Relaxed structures from a DFT study of the hcp Ru(0001) / C49 ZrSi2(001) junction

They can include metastable forms and reference structures, such as a clean host or a free molecule. Learned potentials proposed many of the starting structures, and made any amorphous part.

The stack (Ru85Si56Zr28), relaxed in r2SCAN under constraints:
169
Lattice="7.2651 0 0 -0.2555 14.9568 0 0 0 36" pbc="T T F"
Ru 3.129 0.586 6.5
Ru 0.55 1.466 6.5
Ru 5.235 2.345 6.5
Ru 2.656 3.225 6.5
Ru 0.077 4.105 6.5
Ru 4.763 4.985 6.5
Ru 2.184 5.865 6.5
Ru 6.87 6.745 6.5
Ru 4.291 7.624 6.5
Ru 1.711 8.504 6.5
Ru 6.397 9.384 6.5
Ru 3.818 10.264 6.5
Ru 1.239 11.144 6.5
Ru 5.925 12.023 6.5
Ru 3.346 12.903 6.5
Ru 0.766 13.783 6.5
Ru 5.452 14.663 6.5
Ru 7.26 0.001 8.626
Ru 4.681 0.881 8.626
Ru 2.102 1.76 8.626
Ru 6.788 2.64 8.626
Ru 4.209 3.52 8.626
Ru 1.63 4.4 8.626
Ru 6.315 5.28 8.626
Ru 3.736 6.159 8.626
Ru 1.157 7.039 8.626
Ru 5.843 7.919 8.626
Ru 3.264 8.799 8.626
Ru 0.685 9.679 8.626
Ru 5.371 10.558 8.626
Ru 2.791 11.438 8.626
Ru 0.212 12.318 8.626
Ru 4.898 13.198 8.626
Ru 2.319 14.078 8.626
Ru 0.546 1.461 10.745
Ru 5.251 2.328 10.745
Ru 2.654 3.218 10.733
Ru 0.073 4.105 10.742
Ru 4.777 4.995 10.738
Ru 2.194 5.885 10.745
Ru 3.827 10.243 10.74
Ru 1.231 11.141 10.732
Ru 5.916 12.019 10.75
Ru 3.357 12.92 10.735
Ru 3.141 0.573 10.758
Ru 6.867 6.757 10.786
Ru 4.304 7.626 10.757
Ru 1.711 8.496 10.751
Ru 6.389 9.375 10.752
Ru 0.776 13.804 10.769
Ru 5.469 14.665 10.751
Ru 2.103 1.725 12.836
Ru 4.233 3.503 12.809
Ru 1.645 4.439 12.806
Ru 0.667 9.655 12.843
Ru 2.814 11.441 12.778
Ru 0.205 12.359 12.809
Ru 4.69 0.866 12.903
Ru 6.789 2.653 12.878
Ru 6.326 5.297 12.874
Ru 3.773 6.177 12.877
Ru 1.141 7.043 12.901
Ru 3.25 8.769 12.893
Ru 5.358 10.549 12.882
Ru 4.924 13.213 12.891
Ru 2.311 14.083 12.899
Ru -0.232 14.942 12.941
Ru 5.843 7.902 12.977
Ru 2.671 3.231 14.755
Ru 1.267 11.196 14.752
Ru 0.191 4.196 14.932
Ru 4.764 4.92 14.932
Ru 3.396 12.83 14.922
Ru 0.583 1.519 14.957
Ru 5.223 2.345 15.011
Ru 2.244 5.813 14.981
Ru 1.655 8.577 15.009
Ru 6.426 9.449 14.997
Ru 3.698 10.248 14.959
Ru 5.979 12.058 14.981
Ru 5.507 14.65 15.028
Ru 4.254 7.616 15.067
Ru 3.17 0.644 15.158
Ru 6.743 6.787 15.568
Ru 0.864 13.843 15.628
Si 4.816 0.951 16.996
Si 1.028 5.549 16.967
Si 4.802 6.029 16.959
Si 3.07 8.74 16.992
Si 6.301 13.314 17.017
Si 2.94 13.706 17.005
Si 1.408 0.997 17.103
Zr 6.622 3.247 17.227
Zr 3.139 3.365 17.231
Si 6.688 8.631 17.201
Zr 1.093 10.909 17.227
Zr 4.79 10.961 17.247
Si 4.885 4.36 18.941
Si 1.199 8.697 18.943
Si 4.814 8.723 18.949
Si 3.099 1.214 19.034
Si 6.748 1.165 19.039
Si 1.216 4.216 18.952
Zr 3.004 6.548 18.966
Zr 6.667 6.538 18.997
Si 2.919 11.819 18.96
Si 6.55 11.794 19.011
Zr 1.049 13.992 19.048
Zr 4.683 14.028 19.115
Si 1.281 1.211 20.842
Zr 3.071 3.402 20.837
Zr 6.692 3.391 20.847
Si 1.213 5.707 20.828
Si 4.834 5.755 20.829
Si 2.987 8.686 20.823
Si 6.62 8.693 20.824
Zr 1.133 10.863 20.847
Zr 4.75 10.869 20.846
Si 4.922 1.229 20.855
Si 2.876 13.184 20.881
Si 6.533 13.192 20.896
Si 3.108 1.229 22.701
Si 6.741 1.228 22.707
Si 1.243 4.194 22.689
Si 4.872 4.212 22.687
Zr 3.014 6.532 22.673
Zr 6.651 6.532 22.677
Si 1.171 8.697 22.681
Si 4.802 8.701 22.682
Si 2.928 11.659 22.708
Si 6.568 11.652 22.705
Zr 1.067 14.016 22.706
Zr 4.699 14.016 22.694
Si 1.286 1.208 24.542
Si 4.918 1.208 24.542
Zr 3.07 3.36 24.542
Zr 6.703 3.36 24.542
Si 1.208 5.711 24.542
Si 4.84 5.711 24.542
Si 2.974 8.686 24.542
Si 6.607 8.686 24.542
Zr 1.126 10.838 24.542
Zr 4.759 10.838 24.542
Si 2.896 13.19 24.542
Si 6.529 13.19 24.542
Si 3.11 1.212 26.38
Si 6.743 1.212 26.38
Si 1.244 4.187 26.38
Si 4.876 4.187 26.38
Zr 3.014 6.539 26.38
Zr 6.647 6.539 26.38
Si 1.166 8.691 26.38
Si 4.799 8.691 26.38
Si 2.932 11.665 26.38
Si 6.565 11.665 26.38
Zr 1.07 14.017 26.38
Zr 4.703 14.017 26.38
Si 1.286 1.208 28.219
Si 4.918 1.208 28.219
Zr 3.07 3.36 28.219
Zr 6.703 3.36 28.219
Si 1.208 5.711 28.219
Si 4.84 5.711 28.219
Si 2.974 8.686 28.219
Si 6.607 8.686 28.219
Zr 1.126 10.838 28.219
Zr 4.759 10.838 28.219
Si 2.896 13.19 28.219
Si 6.529 13.19 28.219

The stack (Ru85Si56Zr28), relaxed in r2SCAN under constraints:
169
Lattice="7.2651 0 0 -0.2555 14.9568 0 0 0 36" pbc="T T F"
Ru 3.129 0.586 6.5
Ru 0.55 1.466 6.5
Ru 5.235 2.345 6.5
Ru 2.656 3.225 6.5
Ru 0.077 4.105 6.5
Ru 4.763 4.985 6.5
Ru 2.184 5.865 6.5
Ru 6.87 6.745 6.5
Ru 4.291 7.624 6.5
Ru 1.711 8.504 6.5
Ru 6.397 9.384 6.5
Ru 3.818 10.264 6.5
Ru 1.239 11.144 6.5
Ru 5.925 12.023 6.5
Ru 3.346 12.903 6.5
Ru 0.766 13.783 6.5
Ru 5.452 14.663 6.5
Ru 7.26 0.001 8.626
Ru 4.681 0.881 8.626
Ru 2.102 1.76 8.626
Ru 6.788 2.64 8.626
Ru 4.209 3.52 8.626
Ru 1.63 4.4 8.626
Ru 6.315 5.28 8.626
Ru 3.736 6.159 8.626
Ru 1.157 7.039 8.626
Ru 5.843 7.919 8.626
Ru 3.264 8.799 8.626
Ru 0.685 9.679 8.626
Ru 5.371 10.558 8.626
Ru 2.791 11.438 8.626
Ru 0.212 12.318 8.626
Ru 4.898 13.198 8.626
Ru 2.319 14.078 8.626
Ru 0.086 4.092 10.743
Ru 4.754 4.972 10.749
Ru 2.184 5.846 10.742
Ru 6.861 6.745 10.733
Ru 1.712 8.514 10.746
Ru 5.915 12.019 10.743
Ru 3.35 12.889 10.741
Ru 0.761 13.775 10.735
Ru 3.136 0.597 10.751
Ru 0.571 1.482 10.751
Ru 5.243 2.352 10.762
Ru 2.67 3.22 10.771
Ru 4.28 7.625 10.763
Ru 6.402 9.398 10.76
Ru 3.826 10.265 10.751
Ru 1.242 11.13 10.757
Ru 5.447 14.671 10.757
Ru 0.013 0.023 12.816
Ru 6.312 5.266 12.829
Ru 1.173 7.044 12.8
Ru 5.833 7.942 12.844
Ru 0.206 12.252 12.834
Ru 2.335 14.066 12.814
Ru 4.681 0.903 12.914
Ru 2.149 1.789 12.928
Ru 6.797 2.619 12.92
Ru 4.195 3.518 12.913
Ru 1.627 4.345 12.881
Ru 3.717 6.148 12.864
Ru 3.257 8.82 12.889
Ru 0.682 9.693 12.898
Ru 5.365 10.552 12.916
Ru 2.767 11.427 12.866
Ru 4.883 13.212 12.866
Ru 6.896 6.737 14.779
Ru 0.765 13.731 14.759
Ru 4.805 5.083 14.942
Ru 2.099 5.841 14.909
Ru 5.919 12.066 14.924
Ru 3.155 0.503 14.994
Ru 0.608 1.369 15.014
Ru 0.015 4.129 14.99
Ru 4.271 7.642 15.005
Ru 1.743 8.421 14.962
Ru 3.803 10.239 15.004
Ru 3.293 12.908 14.982
Ru 5.539 14.706 14.96
Ru 5.314 2.321 15.074
Ru 6.318 9.342 15.151
Ru 2.756 3.193 15.511
Ru 1.141 11.118 15.607
Si 4.675 3.917 16.932
Si 1.267 4.484 16.927
Si 6.46 1.226 17.017
Si 0.801 9.008 17.045
Si 4.684 9.045 17.022
Si 6.337 11.267 17.041
Si 2.987 11.59 16.987
Si 2.799 1.356 17.162
Zr 6.356 6.617 17.237
Zr 0.898 14.018 17.24
Zr 2.904 6.738 17.263
Zr 4.489 13.953 17.259
Si 4.694 1.249 18.942
Si 1.052 1.277 18.942
Zr 6.511 3.428 18.945
Si 4.635 5.605 18.947
Si 1.028 5.759 18.945
Zr 2.849 3.436 18.988
Si 2.783 8.811 19.045
Si 6.422 8.762 19.04
Si 2.714 13.13 19.007
Si 6.352 13.103 18.97
Zr 0.961 10.928 19.051
Zr 4.583 10.909 19.13
Si 2.9 1.283 20.823
Si 6.527 1.292 20.814
Si 4.686 4.21 20.828
Si 1.038 4.263 20.82
Zr 2.827 6.575 20.847
Zr 6.448 6.569 20.843
Si 0.974 8.758 20.844
Zr 0.868 14.072 20.85
Zr 4.513 14.062 20.847
Si 4.598 8.744 20.853
Si 2.732 11.744 20.9
Si 6.395 11.739 20.889
Si 1.082 1.276 22.68
Si 4.716 1.273 22.682
Zr 2.867 3.44 22.676
Zr 6.504 3.441 22.672
Si 1.01 5.775 22.689
Si 4.647 5.759 22.687
Si 2.778 8.743 22.708
Si 6.413 8.742 22.704
Zr 0.934 10.912 22.71
Zr 4.565 10.912 22.697
Si 2.696 13.28 22.709
Si 6.337 13.272 22.709
Si 2.912 1.286 24.543
Si 6.545 1.286 24.543
Si 1.046 4.261 24.543
Si 4.678 4.261 24.543
Zr 2.816 6.613 24.543
Zr 6.449 6.613 24.543
Si 0.968 8.765 24.543
Si 4.601 8.765 24.543
Si 2.734 11.739 24.543
Si 6.367 11.739 24.543
Zr 0.872 14.091 24.543
Zr 4.505 14.091 24.543
Si 1.088 1.282 26.382
Si 4.72 1.282 26.382
Zr 2.872 3.434 26.382
Zr 6.505 3.434 26.382
Si 1.01 5.785 26.382
Si 4.643 5.785 26.382
Si 2.776 8.76 26.382
Si 6.409 8.76 26.382
Zr 0.928 10.912 26.382
Zr 4.561 10.912 26.382
Si 2.699 13.264 26.382
Si 6.331 13.264 26.382
Si 2.912 1.286 28.221
Si 6.545 1.286 28.221
Si 1.046 4.261 28.221
Si 4.678 4.261 28.221
Zr 2.816 6.613 28.221
Zr 6.449 6.613 28.221
Si 0.968 8.765 28.221
Si 4.601 8.765 28.221
Si 2.734 11.739 28.221
Si 6.367 11.739 28.221
Zr 0.872 14.091 28.221
Zr 4.505 14.091 28.221

The stack (Ru85Si56Zr28), relaxed in r2SCAN under constraints:
169
Lattice="7.2651 0 0 -0.2555 14.9568 0 0 0 36" pbc="T T F"
Ru 3.129 0.586 6.5
Ru 0.55 1.466 6.5
Ru 5.235 2.345 6.5
Ru 2.656 3.225 6.5
Ru 0.077 4.105 6.5
Ru 4.763 4.985 6.5
Ru 2.184 5.865 6.5
Ru 6.87 6.745 6.5
Ru 4.291 7.624 6.5
Ru 1.711 8.504 6.5
Ru 6.397 9.384 6.5
Ru 3.818 10.264 6.5
Ru 1.239 11.144 6.5
Ru 5.925 12.023 6.5
Ru 3.346 12.903 6.5
Ru 0.766 13.783 6.5
Ru 5.452 14.663 6.5
Ru 7.26 0.001 8.626
Ru 4.681 0.881 8.626
Ru 2.102 1.76 8.626
Ru 6.788 2.64 8.626
Ru 4.209 3.52 8.626
Ru 1.63 4.4 8.626
Ru 6.315 5.28 8.626
Ru 3.736 6.159 8.626
Ru 1.157 7.039 8.626
Ru 5.843 7.919 8.626
Ru 3.264 8.799 8.626
Ru 0.685 9.679 8.626
Ru 5.371 10.558 8.626
Ru 2.791 11.438 8.626
Ru 0.212 12.318 8.626
Ru 4.898 13.198 8.626
Ru 2.319 14.078 8.626
Ru 3.144 0.568 10.744
Ru 0.546 1.459 10.733
Ru 5.23 2.346 10.742
Ru 2.67 3.236 10.738
Ru 0.086 4.126 10.745
Ru 1.719 8.483 10.74
Ru 6.388 9.382 10.732
Ru 1.249 11.16 10.735
Ru 5.448 14.658 10.745
Ru 4.759 4.997 10.786
Ru 2.196 5.866 10.757
Ru 6.868 6.736 10.751
Ru 4.281 7.616 10.752
Ru 3.809 10.26 10.75
Ru 5.933 12.044 10.769
Ru 3.362 12.905 10.752
Ru 0.778 13.771 10.758
Ru 2.126 1.744 12.806
Ru 6.801 2.681 12.806
Ru 5.823 7.897 12.843
Ru 0.705 9.682 12.777
Ru 5.362 10.599 12.811
Ru 7.003 14.922 12.836
Ru 4.681 0.893 12.879
Ru 4.218 3.537 12.875
Ru 1.664 4.417 12.878
Ru 6.297 5.283 12.902
Ru 1.141 7.009 12.892
Ru 3.249 8.789 12.882
Ru 2.815 11.455 12.891
Ru 0.202 12.324 12.898
Ru 4.924 13.183 12.946
Ru 2.325 14.062 12.903
Ru 3.734 6.143 12.977
Ru 0.565 1.471 14.753
Ru 6.424 9.437 14.755
Ru 5.347 2.436 14.934
Ru 2.656 3.159 14.932
Ru 1.285 11.071 14.923
Ru 3.11 0.585 15.01
Ru 0.135 4.052 14.987
Ru 6.811 6.817 15.006
Ru 4.315 7.689 14.998
Ru 1.589 8.489 14.956
Ru 3.866 10.296 14.981
Ru 3.394 12.891 15.031
Ru 5.484 14.719 14.959
Ru 2.143 5.859 15.066
Ru 0.801 13.843 15.162
Ru 4.63 5.028 15.568
Ru 6.011 12.082 15.625
Si 6.174 3.792 16.968
Si 2.68 4.266 16.958
Si 0.949 6.98 16.992
Si 4.183 11.551 17.017
Si 0.817 11.941 17.005
Si 2.445 14.151 17
Si 6.294 14.185 17.107
Zr 4.498 1.491 17.228
Zr 1.01 1.597 17.231
Si 4.555 6.87 17.204
Zr 6.231 9.146 17.228
Zr 2.668 9.2 17.249
Si 2.756 2.598 18.938
Si 6.337 6.935 18.943
Si 2.687 6.961 18.949
Si 6.355 2.456 18.953
Zr 0.878 4.786 18.965
Zr 4.542 4.775 18.997
Si 4.426 10.031 19.012
Si 0.793 10.053 18.96
Zr 6.19 12.228 19.049
Si 0.718 14.405 19.034
Si 4.365 14.359 19.032
Zr 2.559 12.264 19.115
Zr 0.944 1.638 20.836
Zr 4.565 1.628 20.844
Si 6.351 3.945 20.827
Si 2.707 3.991 20.827
Si 0.86 6.923 20.823
Si 4.494 6.929 20.824
Zr 2.624 9.106 20.845
Zr 6.272 9.099 20.847
Si 6.164 14.405 20.841
Si 0.75 11.419 20.88
Si 4.406 11.43 20.895
Si 2.541 14.421 20.854
Si 2.744 2.447 22.685
Si 6.38 2.43 22.687
Zr 0.887 4.769 22.672
Zr 4.523 4.768 22.677
Si 2.674 6.937 22.681
Si 6.308 6.934 22.68
Si 0.8 9.895 22.707
Si 4.44 9.889 22.704
Zr 2.572 12.253 22.693
Zr 6.205 12.253 22.705
Si 0.724 14.423 22.699
Si 4.357 14.422 22.705
Zr 0.941 1.596 24.54
Zr 4.574 1.596 24.54
Si 2.711 3.948 24.54
Si 6.344 3.948 24.54
Si 0.845 6.923 24.54
Si 4.478 6.923 24.54
Zr 2.63 9.075 24.54
Zr 6.262 9.075 24.54
Si 0.767 11.426 24.54
Si 4.4 11.426 24.54
Si 2.534 14.401 24.54
Si 6.166 14.401 24.54
Si 2.747 2.424 26.379
Si 6.38 2.424 26.379
Zr 0.885 4.775 26.379
Zr 4.518 4.775 26.379
Si 2.67 6.927 26.379
Si 6.302 6.927 26.379
Si 0.803 9.902 26.379
Si 4.436 9.902 26.379
Zr 2.574 12.253 26.379
Zr 6.206 12.253 26.379
Si 0.726 14.406 26.379
Si 4.358 14.406 26.379
Zr 0.941 1.596 28.217
Zr 4.574 1.596 28.217
Si 2.711 3.948 28.217
Si 6.344 3.948 28.217
Si 0.845 6.923 28.217
Si 4.478 6.923 28.217
Zr 2.63 9.075 28.217
Zr 6.262 9.075 28.217
Si 0.767 11.426 28.217
Si 4.4 11.426 28.217
Si 2.534 14.401 28.217
Si 6.166 14.401 28.217

The stack (Ru84Si56Zr28), relaxed in r2SCAN under constraints:
168
Lattice="7.2651 0 0 -0.2555 14.9568 0 0 0 36" pbc="T T F"
Ru 3.129 0.586 6.5
Ru 0.55 1.466 6.5
Ru 5.235 2.345 6.5
Ru 2.656 3.225 6.5
Ru 0.077 4.105 6.5
Ru 4.763 4.985 6.5
Ru 2.184 5.865 6.5
Ru 6.87 6.745 6.5
Ru 4.291 7.624 6.5
Ru 1.711 8.504 6.5
Ru 6.397 9.384 6.5
Ru 3.818 10.264 6.5
Ru 1.239 11.144 6.5
Ru 5.925 12.023 6.5
Ru 3.346 12.903 6.5
Ru 0.766 13.783 6.5
Ru 5.452 14.663 6.5
Ru 7.26 0.001 8.626
Ru 4.681 0.881 8.626
Ru 2.102 1.76 8.626
Ru 6.788 2.64 8.626
Ru 4.209 3.52 8.626
Ru 1.63 4.4 8.626
Ru 6.315 5.28 8.626
Ru 3.736 6.159 8.626
Ru 1.157 7.039 8.626
Ru 5.843 7.919 8.626
Ru 3.264 8.799 8.626
Ru 0.685 9.679 8.626
Ru 5.371 10.558 8.626
Ru 2.791 11.438 8.626
Ru 0.212 12.318 8.626
Ru 4.898 13.198 8.626
Ru 2.319 14.078 8.626
Ru 5.226 2.339 10.749
Ru 2.646 3.225 10.742
Ru 4.767 4.985 10.746
Ru 6.888 6.745 10.749
Ru 1.71 8.49 10.742
Ru 6.41 9.369 10.733
Ru 3.814 10.253 10.725
Ru 1.233 11.142 10.727
Ru 5.932 12.031 10.728
Ru 3.354 12.932 10.734
Ru 5.461 14.677 10.75
Ru 3.116 0.589 10.752
Ru 0.543 1.462 10.755
Ru 0.096 4.111 10.772
Ru 2.19 5.872 10.776
Ru 4.303 7.605 10.761
Ru 0.759 13.799 10.772
Ru 4.15 3.516 12.829
Ru 3.267 8.77 12.825
Ru 5.384 10.542 12.797
Ru 2.803 11.479 12.783
Ru 0.212 12.336 12.844
Ru 4.65 0.856 12.89
Ru 2.099 1.804 12.882
Ru 6.772 2.636 12.863
Ru 1.723 4.402 12.887
Ru 6.342 5.302 12.87
Ru 3.744 6.147 12.918
Ru 5.869 7.909 12.886
Ru 0.687 9.69 12.852
Ru 4.931 13.223 12.853
Ru 2.284 14.086 12.871
Ru 6.993 14.929 12.942
Ru 1.174 7.014 12.974
Ru 3.814 10.289 14.757
Ru 0.522 1.514 14.941
Ru 5.09 2.321 14.929
Ru 0.16 4.107 14.912
Ru 4.853 4.883 14.919
Ru 1.736 8.579 14.93
Ru 1.343 11.241 14.891
Ru 5.915 11.966 14.9
Ru 3.387 12.893 14.928
Ru 3.052 0.623 14.981
Ru 6.405 9.412 14.979
Ru 5.427 14.652 15.046
Ru 6.892 6.702 15.053
Ru 4.338 7.695 15.102
Ru 2.27 5.975 15.42
Ru 0.669 13.826 15.523
Zr 2.63 3.14 16.662
Si 4.516 0.869 16.909
Si 0.592 5.353 16.93
Si 4.313 5.852 16.906
Si 2.24 12.616 16.925
Si 6.044 13.074 16.927
Si 2.645 8.083 17.034
Si 6.001 8.082 16.964
Si 0.97 0.764 17.095
Zr 6.282 3.064 17.15
Zr 0.576 10.331 17.194
Zr 4.387 10.475 17.197
Si 2.717 0.92 18.793
Si 4.346 3.92 18.783
Si 6.314 0.854 18.867
Si 0.859 3.848 18.85
Si 2.45 11.3 18.893
Si 6.123 11.476 18.888
Zr 0.648 13.665 18.919
Zr 4.226 13.667 18.877
Zr 2.533 6.115 18.959
Zr 6.178 6.137 18.977
Si 0.713 8.234 18.957
Si 4.336 8.299 18.955
Si 0.846 0.848 20.734
Si 4.479 0.838 20.724
Zr 6.239 3.008 20.708
Si 4.367 5.29 20.747
Si 2.447 12.812 20.744
Si 6.066 12.877 20.75
Zr 2.63 3.002 20.751
Si 0.752 5.291 20.764
Si 2.511 8.299 20.759
Si 6.156 8.296 20.759
Zr 0.661 10.479 20.767
Zr 4.306 10.491 20.759
Si 2.661 0.844 22.581
Si 6.293 0.851 22.581
Si 0.788 3.786 22.597
Si 4.42 3.795 22.6
Zr 2.556 6.14 22.596
Zr 6.189 6.14 22.587
Si 0.708 8.309 22.61
Si 4.342 8.31 22.604
Si 2.476 11.291 22.596
Si 6.105 11.314 22.592
Zr 0.619 13.637 22.585
Zr 4.247 13.637 22.579
Si 0.829 0.824 24.441
Si 4.461 0.824 24.441
Zr 2.613 2.976 24.441
Zr 6.246 2.976 24.441
Si 0.751 5.328 24.441
Si 4.384 5.328 24.441
Si 2.517 8.302 24.441
Si 6.15 8.302 24.441
Zr 0.669 10.455 24.441
Zr 4.302 10.455 24.441
Si 2.44 12.806 24.441
Si 6.072 12.806 24.441
Si 2.653 0.829 26.279
Si 6.286 0.829 26.279
Si 0.787 3.803 26.279
Si 4.42 3.803 26.279
Zr 2.557 6.155 26.279
Zr 6.19 6.155 26.279
Si 0.709 8.307 26.279
Si 4.342 8.307 26.279
Si 2.475 11.282 26.279
Si 6.108 11.282 26.279
Zr 0.613 13.633 26.279
Zr 4.246 13.633 26.279
Si 0.829 0.824 28.118
Si 4.461 0.824 28.118
Zr 2.613 2.976 28.118
Zr 6.246 2.976 28.118
Si 0.751 5.328 28.118
Si 4.384 5.328 28.118
Si 2.517 8.302 28.118
Si 6.15 8.302 28.118
Zr 0.669 10.455 28.118
Zr 4.302 10.455 28.118
Si 2.44 12.806 28.118
Si 6.072 12.806 28.118

The stack (Ru83Si56Zr28), relaxed in r2SCAN under constraints:
167
Lattice="7.2651 0 0 -0.2555 14.9568 0 0 0 36" pbc="T T F"
Ru 3.129 0.586 6.5
Ru 0.55 1.466 6.5
Ru 5.235 2.345 6.5
Ru 2.656 3.225 6.5
Ru 0.077 4.105 6.5
Ru 4.763 4.985 6.5
Ru 2.184 5.865 6.5
Ru 6.87 6.745 6.5
Ru 4.291 7.624 6.5
Ru 1.711 8.504 6.5
Ru 6.397 9.384 6.5
Ru 3.818 10.264 6.5
Ru 1.239 11.144 6.5
Ru 5.925 12.023 6.5
Ru 3.346 12.903 6.5
Ru 0.766 13.783 6.5
Ru 5.452 14.663 6.5
Ru 7.26 0.001 8.626
Ru 4.681 0.881 8.626
Ru 2.102 1.76 8.626
Ru 6.788 2.64 8.626
Ru 4.209 3.52 8.626
Ru 1.63 4.4 8.626
Ru 6.315 5.28 8.626
Ru 3.736 6.159 8.626
Ru 1.157 7.039 8.626
Ru 5.843 7.919 8.626
Ru 3.264 8.799 8.626
Ru 0.685 9.679 8.626
Ru 5.371 10.558 8.626
Ru 2.791 11.438 8.626
Ru 0.212 12.318 8.626
Ru 4.898 13.198 8.626
Ru 2.319 14.078 8.626
Ru 3.126 0.582 10.747
Ru 0.537 1.458 10.742
Ru 5.223 2.343 10.737
Ru 0.08 4.112 10.742
Ru 4.299 7.617 10.749
Ru 1.721 8.497 10.74
Ru 6.394 9.373 10.734
Ru 3.829 10.265 10.73
Ru 1.245 11.139 10.731
Ru 5.931 12.034 10.737
Ru 0.774 13.792 10.745
Ru 2.674 3.229 10.764
Ru 4.766 4.995 10.775
Ru 2.201 5.872 10.75
Ru 6.868 6.737 10.759
Ru 3.338 12.914 10.767
Ru 5.437 14.656 10.75
Ru 2.08 1.753 12.849
Ru 6.726 2.639 12.816
Ru 3.29 8.824 12.848
Ru 0.638 9.646 12.813
Ru 5.45 10.548 12.827
Ru 2.81 11.458 12.828
Ru 0.255 12.324 12.846
Ru 4.684 0.913 12.875
Ru 4.29 3.517 12.876
Ru 1.659 4.428 12.852
Ru 6.308 5.275 12.902
Ru 1.166 7.036 12.878
Ru 5.875 7.962 12.877
Ru 4.859 13.178 12.86
Ru 2.31 14.051 12.921
Ru 6.97 14.926 12.863
Ru 3.757 6.139 12.961
Ru 3.105 0.636 14.921
Ru 0.377 1.436 14.906
Ru 2.709 3.22 14.891
Ru 0.157 4.025 14.889
Ru 4.287 7.722 14.922
Ru 1.698 8.526 14.926
Ru 3.968 10.372 14.863
Ru 1.271 11.061 14.869
Ru 6.011 11.988 14.938
Ru 2.219 5.842 15.021
Ru 6.908 6.788 15.044
Ru 0.727 13.786 15.007
Ru 5.377 14.638 14.955
Ru 4.828 5.093 15.409
Ru 3.184 12.94 15.504
Zr 5.138 2.23 16.623
Zr 6.751 9.541 16.688
Si 3.119 4.468 16.896
Si 6.832 4.938 16.88
Si 1.228 7.199 16.895
Si 4.754 11.738 16.867
Si 1.229 12.195 16.853
Si 6.792 14.937 16.889
Si 5.15 7.148 16.983
Zr 1.533 2.174 17.117
Zr 3.057 9.457 17.106
Si 3.191 14.821 17.08
Si 5.207 0.005 18.747
Si 6.846 3.022 18.731
Si 1.228 10.509 18.724
Si 3.369 2.957 18.801
Si 6.826 7.456 18.83
Si 4.985 10.346 18.772
Zr 6.706 12.754 18.817
Si 1.285 14.901 18.813
Zr 5.037 5.233 18.906
Zr 1.405 5.259 18.913
Si 3.2 7.345 18.882
Zr 3.122 12.729 18.852
Zr 1.468 2.103 20.646
Zr 3.138 9.58 20.648
Si 1.272 11.911 20.644
Zr 5.126 2.097 20.691
Si 3.244 4.395 20.701
Si 6.863 4.393 20.685
Si 1.375 7.408 20.681
Si 5.001 7.408 20.683
Zr 6.784 9.585 20.679
Si 4.935 11.872 20.651
Si 3.086 14.887 20.667
Si 6.712 14.889 20.664
Si 3.28 2.883 22.527
Si 6.913 2.892 22.53
Zr 1.415 5.246 22.512
Zr 5.046 5.244 22.523
Si 3.197 7.417 22.529
Si 6.829 7.413 22.526
Si 1.326 10.396 22.511
Si 4.958 10.377 22.515
Zr 3.104 12.719 22.5
Zr 6.735 12.721 22.498
Si 1.261 14.893 22.508
Si 4.894 14.886 22.511
Zr 1.471 2.07 24.365
Zr 5.103 2.07 24.365
Si 3.241 4.422 24.365
Si 6.874 4.422 24.365
Si 1.375 7.396 24.365
Si 5.007 7.396 24.365
Zr 3.159 9.548 24.365
Zr 6.792 9.548 24.365
Si 1.297 11.9 24.365
Si 4.93 11.9 24.365
Si 3.063 14.875 24.365
Si 6.696 14.875 24.365
Si 3.277 2.897 26.204
Si 6.91 2.897 26.204
Zr 1.415 5.249 26.204
Zr 5.047 5.249 26.204
Si 3.199 7.401 26.204
Si 6.832 7.401 26.204
Si 1.333 10.376 26.204
Si 4.966 10.376 26.204
Zr 3.103 12.727 26.204
Zr 6.736 12.727 26.204
Si 1.255 14.879 26.204
Si 4.888 14.879 26.204
Zr 1.471 2.07 28.042
Zr 5.103 2.07 28.042
Si 3.241 4.422 28.042
Si 6.874 4.422 28.042
Si 1.375 7.396 28.042
Si 5.007 7.396 28.042
Zr 3.159 9.548 28.042
Zr 6.792 9.548 28.042
Si 1.297 11.9 28.042
Si 4.93 11.9 28.042
Si 3.063 14.875 28.042
Si 6.696 14.875 28.042
